Relaxed surfaces of InBiTe2 (R-3m)

Miller indices refer to the conventional cell with roughly a = 4.5 Å, c = 22.7 Å. A slab's termination, or an adsorbate's site, needn't be the most stable one. Unless it was free, the lattice is the bulk crystal's, which may come from another functional.

A (0001) slab (4 Bi, 4 In and 8 Te atoms), relaxed in r2SCAN+rVV10:
16
Lattice="4.5175 0 0 0 7.8245 0 0 0 29.3063" pbc="T T F"
In 0 0.001 7.395
Te 0 2.627 9.117
Te 2.259 6.498 9.14
Bi 2.259 1.331 10.804
Bi 0 5.201 11.051
Te 0 0.014 12.716
Te 2.259 3.896 12.756
In 2.259 6.577 14.6
In 0 2.552 14.706
Te 2.259 1.291 16.59
Te 0 5.233 16.55
Bi 2.259 3.928 18.256
Bi 0 7.797 18.502
Te 0 2.631 20.166
Te 2.259 6.502 20.19
In 2.259 1.304 21.911

A (0001) slab (2 Bi, 2 In and 4 Te atoms), relaxed in r2SCAN+rVV10 with the first 4 atoms held:
8
Lattice="4.5175 0 0 -2.2587 3.9123 0 0 0 27.4052" pbc="T T F"
Te 2.259 1.304 10.851
In 0 0 12.752
Te 0 2.608 14.653
Bi 2.259 1.304 16.464
Te 0 0 7.242
Bi 0 2.608 8.869
Te 0 0 18.446
In 0 2.608 20.22

A (10-14) slab (5 Bi, 5 In and 10 Te atoms), relaxed in r2SCAN+rVV10:
20
Lattice="4.5175 0 0 0 9.0727 0 0 0 27.3159" pbc="T T F"
Te 0 4.646 7.237
In 2.259 2.303 7.307
Te 0 9.059 7.342
Bi 2.259 6.759 7.487
Bi 0 0.089 10.398
In 0 4.552 10.352
Te 2.259 2.29 10.483
Te 2.259 6.877 10.488
Te 0 0.053 13.615
Bi 2.259 2.287 13.658
Te 0 4.521 13.701
In 2.259 6.823 13.658
Te 2.259 2.284 16.832
Te 2.259 6.77 16.828
Bi 0 4.485 16.918
In 0 0.022 16.964
Bi 2.259 6.887 19.829
In 2.259 2.271 20.008
Te 0 4.588 19.973
Te 0 9.001 20.078

A (10-17) slab (12 Bi, 12 In and 24 Te atoms), relaxed in r2SCAN+rVV10:
48
Lattice="9.035 0 0 -2.2587 11.7658 0 0 0 29.2696" pbc="T T F"
In -2.25 11.751 7.39
Te -0.011 9.645 7.995
Te 4.537 9.646 7.991
Bi 6.78 7.611 8.646
Bi 2.266 7.402 8.734
Te 0.006 5.338 8.982
Te 4.52 5.339 8.986
In 2.26 3.203 9.65
In 6.785 3.2 9.731
Te 4.522 0.841 10.338
Te -0.001 0.871 10.428
Bi 0.022 10.524 10.924
Bi 4.503 10.529 10.916
Te 2.262 8.299 11.583
Te 6.779 8.316 11.555
In -0.019 5.999 12.056
In 4.539 5.994 12.066
Te 2.251 3.815 12.771
Te 6.784 3.827 12.83
Bi 4.525 1.672 13.316
Bi -0.009 1.657 13.488
Te 0.006 11.303 14.035
Te 4.513 11.304 14.031
In 6.784 9.122 14.612
In 2.251 9.09 14.657
Te -0.006 6.909 15.234
Te 4.522 6.908 15.238
Bi 2.267 4.789 15.782
Bi 6.769 4.775 15.954
Te 4.51 2.62 16.439
Te 0.008 2.631 16.498
In 2.278 0.448 17.213
In 6.755 0.453 17.204
Te 2.256 9.896 17.715
Te 6.773 9.913 17.687
Bi -0.022 7.689 18.346
Bi 4.532 7.683 18.354
Te 2.26 5.576 18.841
Te 6.771 5.605 18.932
In 4.509 3.246 19.538
In -0.001 3.244 19.619
Te 2.252 1.108 20.287
Te 6.774 1.108 20.283
Bi 6.769 10.81 20.535
Bi 2.255 10.601 20.624
Te 0.011 8.567 21.275
Te 4.498 8.567 21.279
In 2.25 6.461 21.88

A (21-34) slab (8 Bi, 8 In and 16 Te atoms), relaxed in r2SCAN+rVV10:
32
Lattice="7.868 0 0 2.5937 11.6673 0 0 0 24.4872" pbc="T T F"
Te 5.099 2.325 7.299
Te 2.665 8.135 7.276
In 9.189 11.076 7.347
Bi 3.968 5.212 7.589
Te 1.345 0.544 8.609
In 7.737 3.394 8.582
Te 6.445 6.418 8.716
Bi 4.933 9.297 8.834
In 9.179 7.608 9.932
Bi 3.998 1.696 9.99
Te 7.784 10.483 10.117
Te 2.655 4.66 10.176
In 0.037 0.07 11.388
Te 6.517 2.921 11.494
Bi 5.251 5.768 11.543
Te 3.885 8.724 11.576
Te 7.874 7.028 12.911
Bi 6.508 9.984 12.944
Te 2.647 1.164 12.993
In 1.259 4.015 13.099
Te 9.104 11.092 14.311
Te 3.974 5.269 14.37
Bi 5.167 2.388 14.497
In 2.58 8.144 14.555
Bi 6.826 6.455 15.653
Te 5.314 9.333 15.772
In 1.428 0.69 15.905
Te 7.82 3.541 15.878
Bi 7.791 10.54 16.898
In 2.57 4.676 17.141
Te 4.066 1.759 17.188
Te 9.094 7.617 17.211
